Relaxed surfaces of W10Mo3TaAs (P4mm)

Miller indices refer to the conventional cell with roughly a = 3.2 Å, c = 47.2 Å. A slab's termination, or an adsorbate's site, needn't be the most stable one. Unless it was free, the lattice is the bulk crystal's, which may come from another functional.

A (001) slab (2 As, 6 Mo, 2 Ta and 20 W atoms), relaxed in r2SCAN with the first 24 atoms held:
30
Lattice="3.1886 0 0 0 3.1886 0 0 0 60.0606" pbc="T T F"
Ta 0 0 11.891
Mo 1.594 1.594 13.513
W 0 0 15.066
W 1.594 1.594 16.66
W 0 0 18.229
W 1.594 1.594 19.81
W 0 0 21.385
W 1.594 1.594 22.968
W 0 0 24.544
W 1.594 1.594 26.122
W 0 0 27.7
W 1.594 1.594 29.277
W 0 0 30.856
W 1.594 1.594 32.43
W 0 0 34.01
W 1.594 1.594 35.584
W 0 0 37.164
W 1.594 1.594 38.741
W 0 0 40.319
W 1.594 1.594 41.899
W 0 0 43.471
Mo 1.594 1.594 45.05
W 0 0 46.611
Mo 1.594 1.594 48.195
As 1.594 1.594 7.39
Mo 0 0 8.746
Mo 1.594 1.594 10.262
Mo 0 0 49.726
Ta 1.594 1.594 51.323
As 0 0 52.633

A (110) slab (10 As, 30 Mo, 10 Ta and 100 W atoms), relaxed in r2SCAN:
150
Lattice="4.5094 0 0 0 47.2568 0 0 0 23.9188" pbc="T T F"
As 0 21.646 6.512
As 2.255 25.405 6.798
Ta 2.255 20.823 7.31
W 0 0.77 7.529
W 2.255 2.325 7.53
W 0 3.883 7.53
W 2.255 5.439 7.531
W 0 6.994 7.533
W 2.255 8.546 7.533
W 0 10.102 7.535
Mo 0 19.243 7.514
Mo 0 26.341 7.52
Mo 2.255 27.853 7.511
Ta 0 29.395 7.45
Mo 2.255 30.988 7.49
W 2.255 34.054 7.546
W 0 35.58 7.545
W 2.255 37.146 7.53
W 0 38.691 7.535
W 2.255 40.25 7.53
W 0 41.803 7.532
W 2.255 43.361 7.528
W 0 44.917 7.53
W 2.255 46.472 7.529
W 2.255 11.646 7.553
W 0 13.178 7.558
Mo 2.255 14.733 7.558
W 0 16.241 7.606
Mo 2.255 17.82 7.579
W 0 32.504 7.561
As 2.255 22.35 9.415
As 0 24.807 9.55
Ta 0 21.155 9.575
W 2.255 0.771 9.704
W 0 2.326 9.704
W 2.255 3.883 9.703
W 0 5.438 9.704
W 2.255 6.997 9.706
W 0 8.552 9.709
W 2.255 10.113 9.71
W 0 11.672 9.721
W 2.255 13.239 9.714
Mo 0 14.802 9.737
W 2.255 16.369 9.744
Mo 0 17.938 9.746
Mo 2.255 19.491 9.669
Mo 2.255 26.109 9.664
Mo 0 27.681 9.684
Ta 2.255 29.311 9.711
Mo 0 30.893 9.711
W 2.255 32.441 9.713
W 0 34.02 9.723
W 2.255 35.573 9.714
W 0 37.138 9.709
W 2.255 38.688 9.708
W 0 40.249 9.705
W 2.255 41.803 9.704
W 0 43.361 9.703
W 2.255 44.916 9.704
W 0 46.472 9.703
W 0 0.77 11.959
W 2.255 2.325 11.959
W 0 3.883 11.959
W 2.255 5.437 11.959
W 0 6.994 11.959
W 2.255 8.552 11.959
W 0 10.11 11.959
W 2.255 11.678 11.959
W 0 13.239 11.959
Mo 2.255 14.819 11.959
W 0 16.399 11.959
Mo 2.255 18.006 11.959
Mo 0 19.55 11.959
Ta 2.255 21.23 11.959
As 0 22.39 11.959
As 2.255 24.797 11.959
Mo 0 26.041 11.959
Mo 2.255 27.611 11.959
Ta 0 29.242 11.959
Mo 2.255 30.86 11.959
W 0 32.423 11.959
W 2.255 34.001 11.959
W 0 35.563 11.959
W 2.255 37.132 11.959
W 0 38.688 11.959
W 2.255 40.249 11.959
W 0 41.802 11.959
W 2.255 43.36 11.959
W 0 44.916 11.959
W 2.255 46.471 11.959
W 2.255 0.771 14.215
W 0 2.326 14.215
W 2.255 3.883 14.216
W 0 5.438 14.215
W 2.255 6.997 14.213
W 0 8.552 14.21
W 2.255 10.113 14.209
W 0 11.672 14.198
W 2.255 13.239 14.205
Mo 0 14.802 14.182
W 2.255 16.369 14.175
Mo 0 17.938 14.173
Mo 2.255 19.491 14.25
Mo 0 27.681 14.235
Ta 2.255 29.311 14.207
Mo 0 30.893 14.207
W 2.255 32.441 14.206
W 0 34.02 14.196
W 2.255 35.573 14.205
W 0 37.138 14.21
W 2.255 38.688 14.211
W 0 40.249 14.214
W 2.255 41.803 14.214
W 0 43.361 14.216
W 2.255 44.916 14.215
W 0 46.472 14.216
Ta 0 21.155 14.344
Mo 2.255 26.109 14.255
As 0 24.807 14.369
As 2.255 22.35 14.504
W 0 16.241 16.313
Mo 2.255 17.82 16.34
W 0 0.77 16.39
W 2.255 2.325 16.389
W 0 3.883 16.389
W 2.255 5.439 16.388
W 0 6.994 16.386
W 2.255 8.546 16.386
W 0 10.102 16.383
W 2.255 11.646 16.366
W 0 13.178 16.361
Mo 2.255 14.733 16.361
Mo 0 19.243 16.405
Mo 0 26.341 16.399
Mo 2.255 27.853 16.408
Mo 2.255 30.988 16.429
W 0 32.504 16.358
W 2.255 34.054 16.373
W 0 35.58 16.374
W 2.255 37.146 16.389
W 0 38.691 16.384
W 2.255 40.25 16.389
W 0 41.803 16.387
W 2.255 43.361 16.391
W 0 44.917 16.389
W 2.255 46.472 16.39
Ta 0 29.395 16.469
Ta 2.255 20.823 16.609
As 2.255 25.405 17.121
As 0 21.646 17.407

A (101) slab (8 As, 24 Mo, 8 Ta and 80 W atoms), relaxed in r2SCAN with the first 44 atoms held:
120
Lattice="3.1886 0 0 0 47.3643 0 0 0 27.4345" pbc="T T F"
W 0 16.073 11.486
W 1.594 39.741 11.485
Mo 0 19.155 11.694
W 1.594 42.888 11.697
As 0 22.059 11.89
W 1.594 46.035 11.91
W 1.594 1.817 12.122
Mo 0 25.379 12.114
W 1.594 4.964 12.334
Ta 0 28.581 12.33
W 1.594 8.114 12.547
W 0 31.749 12.544
W 1.594 11.264 12.759
W 0 34.905 12.757
Mo 1.594 14.409 12.972
W 0 38.054 12.969
Mo 1.594 17.546 13.183
W 0 41.206 13.182
Ta 1.594 20.746 13.399
W 0 44.355 13.394
W 0 0.139 13.607
As 1.594 24.043 13.622
W 0 3.286 13.819
Mo 1.594 26.876 13.813
W 0 6.433 14.031
Mo 1.594 30.092 14.03
W 0 9.581 14.244
W 1.594 33.233 14.242
W 0 12.726 14.456
W 1.594 36.376 14.454
W 0 15.859 14.667
W 1.594 39.526 14.666
Mo 0 18.941 14.875
W 1.594 42.673 14.879
As 0 21.844 15.071
W 1.594 45.821 15.091
W 1.594 1.602 15.303
Mo 0 25.165 15.295
W 1.594 4.749 15.516
Ta 0 28.367 15.511
W 1.594 7.899 15.728
W 0 31.534 15.725
W 1.594 11.049 15.941
W 0 34.691 15.938
Mo 1.594 27.393 7.603
W 0 3.687 7.698
Mo 1.594 31.013 7.724
W 0 6.82 7.886
W 1.594 33.549 7.952
W 0 10.124 8.068
As 0 21.69 8.057
W 0 12.954 8.275
W 1.594 36.772 8.3
W 0 16.283 8.521
W 1.594 39.971 8.49
Mo 0 19.208 8.632
W 1.594 43.053 8.682
W 1.594 2.086 8.946
Mo 0 25.92 8.892
W 1.594 46.282 8.918
Ta 0 28.933 9.073
W 1.594 5.195 9.174
W 1.594 8.328 9.34
W 0 32.039 9.459
W 1.594 11.455 9.647
W 0 35.15 9.564
Mo 1.594 14.6 9.77
W 0 38.276 9.77
Mo 1.594 17.722 10.029
W 0 41.422 9.988
Ta 1.594 20.977 10.067
As 1.594 24.252 10.176
W 0 44.57 10.172
W 0 0.345 10.402
Mo 1.594 27.106 10.618
W 0 3.484 10.669
W 0 6.646 10.911
Mo 1.594 30.328 10.857
W 0 9.779 11.119
W 1.594 33.479 11.105
W 0 12.948 11.32
W 1.594 36.595 11.316
Mo 1.594 14.176 16.088
W 0 37.85 16.106
Mo 1.594 17.292 16.309
W 0 40.991 16.317
W 0 44.147 16.507
Ta 1.594 20.605 16.739
W 0 47.301 16.761
W 0 3.075 17.021
As 1.594 23.664 17.029
Mo 1.594 26.7 17.001
W 0 6.216 17.25
Mo 1.594 29.909 17.199
W 0 9.361 17.444
W 1.594 33.041 17.459
W 1.594 36.182 17.62
W 0 12.495 17.667
W 0 15.584 17.784
W 1.594 39.315 17.867
Mo 0 18.592 18.008
W 1.594 42.458 18.036
Mo 0 25.138 18.321
W 1.594 45.59 18.265
W 1.594 1.336 18.485
W 1.594 4.5 18.504
W 1.594 7.706 18.739
Ta 0 28.344 18.671
W 0 31.324 18.726
As 0 21.21 18.803
W 1.594 10.856 18.924
W 0 34.574 18.944
W 0 37.6 19.132
Mo 1.594 14.091 19.155
W 0 40.851 19.348
W 0 43.921 19.532
Mo 1.594 16.878 19.55
W 0 47.113 19.736
As 1.594 26.511 19.827
Ta 1.594 19.358 19.92

A (111) slab (10 As, 30 Mo, 10 Ta and 100 W atoms), relaxed in r2SCAN with the first 56 atoms held:
150
Lattice="4.5094 0 0 2.2547 47.3106 0 0 0 26.0608" pbc="T T F"
W 2.255 3.612 10.968
W 4.509 5.184 11.043
W 2.255 6.762 11.118
W 4.509 8.338 11.193
W 2.255 9.914 11.269
W 4.509 11.492 11.344
W 2.255 13.063 11.419
Mo 4.509 14.64 11.494
W 2.255 16.199 11.568
Mo 4.509 17.781 11.644
Mo 2.255 19.285 11.716
Ta 4.509 20.985 11.797
As 2.255 22.192 11.854
As 4.509 24.285 11.954
Mo 2.255 25.516 12.013
Mo 4.509 27.121 12.09
Ta 2.255 28.721 12.166
Mo 4.509 30.341 12.243
W 2.255 31.893 12.317
W 4.509 33.485 12.393
W 2.255 35.052 12.468
W 4.509 36.632 12.543
W 2.255 38.205 12.618
W 4.509 39.786 12.694
W 2.255 41.36 12.769
W 4.509 42.937 12.844
W 2.255 44.513 12.919
W 4.509 46.088 12.995
W 4.509 0.354 13.07
W 2.255 1.927 13.145
W 4.509 3.505 13.22
W 2.255 5.077 13.295
W 4.509 6.655 13.37
W 2.255 8.23 13.446
W 4.509 9.806 13.521
W 2.255 11.384 13.596
W 4.509 12.955 13.671
Mo 2.255 14.532 13.746
W 4.509 16.091 13.821
Mo 2.255 17.673 13.896
Mo 4.509 19.177 13.968
Ta 2.255 20.877 14.049
As 4.509 22.084 14.107
As 2.255 24.178 14.206
Mo 4.509 25.408 14.265
Mo 2.255 27.013 14.342
Ta 4.509 28.614 14.418
Mo 2.255 30.234 14.495
W 4.509 31.785 14.569
W 2.255 33.378 14.645
W 4.509 34.945 14.72
W 2.255 36.524 14.795
W 4.509 38.097 14.871
W 2.255 39.679 14.946
W 4.509 41.253 15.021
W 2.255 42.829 15.096
As 4.508 25.196 6.785
Mo 2.253 26.083 7.574
Mo 4.509 27.585 7.648
Ta 2.254 29.124 7.661
Mo 4.51 30.715 7.783
W 2.255 32.23 7.935
W 4.509 33.783 7.999
W 2.254 35.313 8.078
W 4.509 36.891 8.141
W 2.255 38.446 8.225
W 4.509 40.019 8.298
W 2.254 41.586 8.376
W 4.509 43.16 8.447
W 2.255 44.732 8.524
W 4.509 46.303 8.598
W 4.509 0.565 8.673
W 2.255 2.137 8.745
W 4.509 3.714 8.818
As 4.51 21.733 8.809
W 2.255 5.289 8.891
W 4.51 6.863 8.966
W 2.254 8.432 9.039
W 4.509 10.004 9.111
W 2.255 11.564 9.194
W 4.509 13.106 9.267
Mo 2.255 14.68 9.328
W 4.509 16.202 9.445
Mo 2.257 17.796 9.497
Mo 4.509 19.236 9.545
As 2.255 24.439 9.532
Ta 2.255 20.897 9.567
Mo 4.509 25.747 9.749
Mo 2.255 27.304 9.808
Ta 4.509 28.933 9.922
Mo 2.255 30.508 9.998
W 4.509 32.059 10.077
W 2.254 33.638 10.166
W 4.509 35.198 10.234
W 2.254 36.772 10.306
W 4.509 38.334 10.382
W 2.255 39.909 10.455
W 4.509 41.478 10.529
W 2.255 43.052 10.603
W 4.509 44.625 10.678
W 2.255 0.463 10.827
W 2.255 46.199 10.752
W 4.509 2.036 10.9
W 4.51 44.402 15.163
W 2.255 45.976 15.237
W 2.255 0.24 15.311
W 4.509 1.811 15.386
W 2.255 3.386 15.461
W 4.51 4.956 15.535
W 2.255 6.528 15.61
W 4.51 8.096 15.682
W 2.255 9.665 15.759
W 4.509 11.231 15.824
W 2.254 12.798 15.911
Mo 4.509 14.356 15.967
W 2.254 15.918 16.042
Mo 4.509 17.469 16.114
Mo 2.254 19.019 16.27
Ta 4.509 20.646 16.4
Mo 2.256 25.539 16.398
Mo 4.51 27.069 16.532
As 2.255 21.854 16.65
Ta 2.254 28.62 16.668
Mo 4.51 30.227 16.705
W 2.255 31.754 16.715
W 4.509 33.317 16.805
W 2.256 34.856 16.875
W 4.509 36.436 16.958
W 2.255 37.997 17.022
As 4.51 24.574 17.064
W 4.51 39.573 17.1
W 2.255 41.146 17.171
W 4.509 42.725 17.247
W 2.255 44.3 17.317
W 4.51 45.873 17.391
W 4.509 0.134 17.466
W 2.255 1.706 17.541
W 4.509 3.279 17.616
W 2.255 4.848 17.69
W 4.509 6.414 17.767
W 2.255 7.978 17.843
W 4.51 9.538 17.921
W 2.255 11.091 17.981
W 4.509 12.624 18.057
Mo 2.255 14.186 18.134
W 4.508 15.698 18.169
Mo 2.253 17.273 18.277
Mo 4.51 18.687 18.413
Ta 2.255 20.245 18.696
As 4.509 21.003 19.572

A (112) slab (10 As, 30 Mo, 10 Ta and 100 W atoms), relaxed in r2SCAN with the first 64 atoms held:
150
Lattice="4.5094 0 0 0 47.4715 0 0 0 28.1679" pbc="T T F"
As 2.255 21.795 11.74
W 2.255 45.824 11.768
As 0 23.882 11.939
W 0 47.396 11.918
W 2.255 1.492 12.067
Mo 2.255 25.108 12.056
W 0 3.065 12.218
Mo 0 26.708 12.209
W 2.255 4.631 12.367
Ta 2.255 28.303 12.361
W 0 6.204 12.517
Mo 0 29.917 12.515
W 2.255 7.774 12.667
W 2.255 31.463 12.662
W 0 9.345 12.817
W 0 33.051 12.814
W 2.255 10.917 12.967
W 2.255 34.612 12.963
W 0 12.483 13.116
W 0 36.186 13.113
Mo 2.255 14.055 13.266
W 2.255 37.754 13.263
W 0 15.609 13.414
W 0 39.33 13.413
Mo 2.255 17.185 13.565
W 2.255 40.899 13.563
Mo 0 18.684 13.708
W 0 42.47 13.713
Ta 2.255 20.378 13.87
W 2.255 44.041 13.863
As 0 21.581 13.984
W 0 45.61 14.012
As 2.255 23.668 14.184
W 2.255 47.182 14.162
W 0 1.278 14.312
Mo 0 24.894 14.301
W 2.255 2.85 14.462
Mo 2.255 26.494 14.453
W 0 4.417 14.612
Ta 0 28.088 14.605
W 2.255 5.99 14.762
Mo 2.255 29.703 14.759
W 0 7.56 14.911
W 0 31.249 14.907
W 2.255 9.131 15.061
W 2.255 32.836 15.058
W 0 10.703 15.211
W 0 34.398 15.207
W 2.255 12.269 15.361
W 2.255 35.972 15.358
Mo 0 13.841 15.511
W 0 37.54 15.507
W 2.255 15.394 15.659
W 2.255 39.116 15.658
Mo 0 16.971 15.809
W 0 40.685 15.807
Mo 2.255 18.47 15.952
W 2.255 42.256 15.957
Ta 0 20.164 16.114
W 0 43.826 16.107
As 2.255 21.367 16.229
W 2.255 45.396 16.257
As 0 23.454 16.428
W 0 46.967 16.407
As 0 25.116 6.719
Mo 2.255 25.903 7.618
Mo 0 27.392 7.796
Ta 2.255 28.927 7.88
Mo 0 30.511 8.081
W 2.255 32.011 8.304
W 0 33.562 8.44
W 2.255 35.085 8.591
W 0 36.657 8.727
W 2.255 38.204 8.884
W 0 39.769 9.032
W 2.255 41.33 9.185
W 0 42.9 9.332
As 2.255 24.172 9.5
W 2.255 44.467 9.479
W 0 46.036 9.624
W 2.255 0.132 9.772
Mo 0 25.453 9.824
W 0 1.699 9.921
Mo 2.255 26.991 9.928
W 2.255 3.268 10.07
Ta 0 28.622 10.132
W 0 4.835 10.22
Mo 2.255 30.19 10.282
W 2.255 6.404 10.372
W 0 31.738 10.434
W 0 7.969 10.521
W 2.255 33.308 10.597
W 2.255 9.542 10.674
W 0 34.865 10.739
W 0 11.101 10.828
W 2.255 36.433 10.884
W 2.255 12.655 10.979
W 0 37.99 11.034
Mo 0 14.23 11.111
W 2.255 39.559 11.182
W 2.255 15.764 11.306
W 0 41.124 11.331
Mo 0 17.343 11.42
Mo 2.255 18.828 11.533
W 2.255 42.691 11.479
W 0 44.259 11.628
Ta 0 20.46 11.68
Mo 2.255 24.852 16.369
W 2.255 1.058 16.548
W 0 2.627 16.695
Mo 0 26.328 16.661
W 2.255 4.191 16.843
Ta 2.255 27.92 16.828
W 0 5.758 16.993
Mo 0 29.548 16.955
W 2.255 31.088 17.041
W 2.255 7.321 17.14
W 0 32.654 17.21
W 0 8.884 17.291
W 2.255 10.446 17.43
W 2.255 34.197 17.35
W 0 35.777 17.511
W 0 12.011 17.59
W 2.255 37.336 17.65
Mo 2.255 13.558 17.719
W 0 38.91 17.804
W 0 15.125 17.866
Mo 2.255 16.658 18.009
W 2.255 40.477 17.951
W 0 42.05 18.104
Mo 0 18.222 18.257
W 2.255 43.618 18.251
Ta 2.255 19.805 18.438
W 0 45.187 18.403
W 2.255 46.753 18.549
W 0 0.851 18.697
W 2.255 2.42 18.842
As 0 21.008 18.823
W 0 3.985 18.99
W 2.255 5.544 19.143
W 0 7.103 19.294
W 2.255 8.653 19.446
W 0 10.202 19.579
W 2.255 11.725 19.725
Mo 0 13.288 19.872
W 2.255 14.798 19.975
Mo 0 16.373 20.157
Mo 2.255 17.777 20.367
Ta 0 19.301 20.788
As 2.255 19.907 21.797

A (112) slab (10 As, 30 Mo, 10 Ta and 100 W atoms), relaxed in r2SCAN with the first 54 atoms held:
150
Lattice="4.5094 0 0 0 47.4715 0 0 0 25.9726" pbc="T T F"
Mo 0 14.697 11.043
W 0 38.397 11.039
W 2.255 16.251 11.191
W 2.255 39.973 11.19
Mo 0 17.827 11.342
W 0 41.542 11.34
Mo 2.255 19.326 11.485
W 2.255 43.112 11.489
Ta 0 21.021 11.646
W 0 44.683 11.639
As 2.255 22.224 11.761
W 2.255 46.253 11.789
W 0 0.353 11.939
As 0 24.31 11.96
W 2.255 1.92 12.089
Mo 2.255 25.536 12.077
W 0 3.493 12.239
Mo 0 27.136 12.23
W 2.255 5.06 12.388
Ta 2.255 28.731 12.382
W 0 6.632 12.538
Mo 0 30.345 12.536
W 2.255 8.203 12.688
W 2.255 31.892 12.684
W 0 9.773 12.838
W 0 33.479 12.835
W 2.255 11.346 12.988
W 2.255 35.041 12.984
W 0 12.911 13.137
W 0 36.615 13.134
Mo 2.255 14.483 13.287
W 2.255 38.182 13.284
W 0 16.037 13.436
W 0 39.758 13.434
Mo 2.255 17.613 13.586
W 2.255 41.327 13.584
Mo 0 19.112 13.729
W 0 42.898 13.734
Ta 2.255 20.806 13.891
W 2.255 44.469 13.884
As 0 22.009 14.006
W 0 46.039 14.034
W 2.255 0.138 14.184
As 2.255 24.096 14.205
W 0 1.706 14.333
Mo 0 25.322 14.322
W 2.255 3.279 14.483
Mo 2.255 26.922 14.474
W 0 4.845 14.633
Ta 0 28.517 14.627
W 2.255 6.418 14.783
Mo 2.255 30.131 14.781
W 0 7.988 14.933
W 0 31.677 14.928
As 0 25.459 6.843
W 0 0.946 7.678
Mo 2.255 26.311 7.671
W 2.255 2.417 7.769
Mo 0 27.807 7.814
W 0 3.99 7.881
Ta 2.255 29.346 7.899
W 2.255 5.506 8.002
W 0 7.071 8.15
Mo 0 30.928 8.099
W 2.255 8.606 8.299
W 2.255 32.432 8.32
W 0 10.176 8.456
W 0 33.976 8.454
W 2.255 11.726 8.61
W 2.255 35.497 8.605
As 0 21.91 8.7
W 0 37.067 8.737
W 0 13.268 8.757
Mo 2.255 14.837 8.884
W 2.255 38.615 8.896
W 0 40.194 9.046
W 0 16.353 9.071
Mo 2.255 17.943 9.197
W 2.255 41.758 9.206
Mo 0 19.379 9.313
Ta 2.255 21.037 9.416
W 0 43.345 9.358
As 2.255 24.576 9.55
W 2.255 44.906 9.49
W 0 46.481 9.582
W 2.255 0.533 9.652
Mo 0 25.871 9.826
W 0 2.152 9.863
W 2.255 3.715 10.009
Mo 2.255 27.424 9.96
W 0 5.297 10.16
Ta 0 29.044 10.15
W 2.255 6.855 10.308
Mo 2.255 30.613 10.301
W 0 8.423 10.46
W 0 32.158 10.454
W 2.255 9.984 10.606
W 2.255 33.73 10.615
W 0 11.554 10.76
W 0 35.284 10.757
W 2.255 13.121 10.897
W 2.255 36.851 10.902
W 2.255 9.538 15.072
W 2.255 33.274 15.06
W 0 11.097 15.208
W 0 34.831 15.215
W 2.255 12.655 15.37
W 2.255 36.408 15.367
Mo 0 14.209 15.497
W 0 37.96 15.513
W 2.255 15.764 15.646
W 2.255 39.535 15.666
Mo 0 17.311 15.791
W 0 41.088 15.812
Mo 2.255 18.849 16.021
W 2.255 42.675 15.964
W 0 44.236 16.109
Ta 0 20.471 16.23
W 2.255 45.857 16.323
W 0 47.377 16.391
W 2.255 1.481 16.481
As 2.255 21.664 16.533
Mo 2.255 25.351 16.457
W 0 3.045 16.614
Mo 0 26.874 16.666
W 2.255 4.627 16.768
W 0 6.19 16.925
Ta 2.255 28.417 16.872
Mo 0 30.023 16.985
W 2.255 7.76 17.078
As 0 24.357 17.077
W 2.255 31.551 17.061
W 0 9.316 17.234
W 0 33.108 17.22
W 2.255 10.861 17.361
W 2.255 34.644 17.364
W 0 12.384 17.509
W 0 36.215 17.523
Mo 2.255 13.936 17.654
W 2.255 37.773 17.672
W 0 15.443 17.76
W 0 39.315 17.826
Mo 2.255 17.013 17.942
W 2.255 40.877 17.97
Mo 0 18.42 18.145
W 0 42.397 18.092
W 2.255 43.968 18.204
W 0 45.439 18.294
Ta 2.255 19.963 18.501
As 0 20.682 19.41
